Relaxed crystal structures

NpI3 (Cmcm), relaxed in r2SCAN+rVV10:
{"group": "Cmcm", "cell": {"a": 4.316, "b": 14.059, "c": 9.961}, "sites": [["Np", "4c", 0, 0.2406, 0.25], ["I", "4c", 0, 0.5789, 0.25], ["I", "8f", 0, 0.146, 0.5659]]}

VSe5 (P-1), relaxed in r2SCAN+rVV10:
{"group": "P-1", "cell": {"a": 8.262, "b": 6.843, "c": 7.081, "alpha": 103.46, "beta": 67.28, "gamma": 126.88}, "sites": [["V", "2i", 0.1765, 0.2533, 0.0531], ["Se", "2i", -0.0642, -0.1393, 0.2635], ["Se", "2i", 0.7734, 0.0303, 0.2312], ["Se", "2i", 0.4779, 0.3759, 0.1768], ["Se", "2i", 0.2373, 0.6737, 0.1189], ["Se", "2i", 0.2279, 0.508, 0.387]]}

VSe2Br2 (P-1), relaxed in r2SCAN+rVV10:
{"group": "P-1", "cell": {"a": 6.571, "b": 6.745, "c": 7.773, "alpha": 121.37, "beta": 84.55, "gamma": 119.06}, "sites": [["V", "2i", 0.1361, 0.2742, -0.0012], ["Se", "2i", 0.0808, 0.2256, 0.3123], ["Se", "2i", 0.7486, 0.083, 0.1167], ["Br", "2i", 0.5848, 0.5892, 0.2319], ["Br", "2i", 0.1644, 0.7424, 0.2307]]}

CrTe5 (P-1), relaxed in r2SCAN+rVV10:
{"group": "P-1", "cell": {"a": 9.826, "b": 6.063, "c": 7.403, "alpha": 97.81, "beta": 91.67, "gamma": 58.56}, "sites": [["Cr", "2i", 0.2022, 0.8992, 0.0152], ["Te", "2i", 0.0056, 0.8428, 0.2358], ["Te", "2i", 0.3953, 0.6559, 0.2794], ["Te", "2i", 0.5755, 0.0563, 0.1562], ["Te", "2i", 0.1081, 0.3164, 0.2713], ["Te", "2i", 0.731, 0.5042, 0.2491]]}
